Relaxed structures: Fd-3m Ge(111) on R3m InSe(0001)

1 cell of Ge(111) on 1 of InSe(0001), with [01-1] along [1-210]; the film is strained by +0.5% and +0.5% in the plane and −0.2% along its normal. The learned potential PET-MAD placed the film on the substrate, for up to three pairs of terminations. DFT then relaxed up to 6 Å on each side of the interface, with the rest of the substrate held and the rest of the film rigid, and the same atoms of each slab alone.

The interface (Ge14HIn6Se6), relaxed in r2SCAN+rVV10:
27
Lattice="4.022 0 0 -2.011 3.4832 0 0 0 60.48" pbc="T T F"
Se 0.005 0.006 6.885
In 0.005 2.328 8.158
In 0 2.322 10.953
Se 0 0 12.224
Se 0 2.322 15.328
In 2.011 1.161 16.598
In 2.011 1.161 19.386
Se 0 2.322 20.656
Se 2.011 1.161 23.76
In 2.011 3.482 25.031
In -1.995 3.467 27.828
Se 2.029 1.144 29.128
Ge -0.033 2.277 31.671
Ge 1.974 3.441 32.444
Ge 1.954 3.444 34.914
Ge 1.952 1.123 35.722
Ge 1.954 1.121 38.183
Ge -0.057 2.283 38.992
Ge -0.057 2.282 41.443
Ge 1.954 3.443 42.252
Ge 1.954 3.443 44.704
Ge 1.954 1.121 45.513
Ge 1.957 1.127 47.963
Ge -0.054 2.289 48.775
Ge -0.055 2.289 51.221
Ge 1.957 3.451 51.991
H 1.959 3.452 53.533

The strained slab of Fd-3m Ge(111) alone (Ge14H), relaxed in r2SCAN+rVV10:
15
Lattice="4.022 0 0 -2.011 3.4832 0 0 0 35.84" pbc="T T F"
Ge -0.035 2.256 7.058
Ge 1.972 3.419 7.78
Ge 1.961 3.423 10.269
Ge 1.958 1.103 11.068
Ge 1.967 1.097 13.534
Ge -0.044 2.259 14.343
Ge -0.044 2.259 16.795
Ge 1.967 3.42 17.604
Ge 1.967 3.42 20.056
Ge 1.967 1.097 20.864
Ge 1.97 1.103 23.314
Ge -0.041 2.265 24.127
Ge -0.042 2.265 26.572
Ge 1.969 3.427 27.342
H 1.971 3.428 28.884
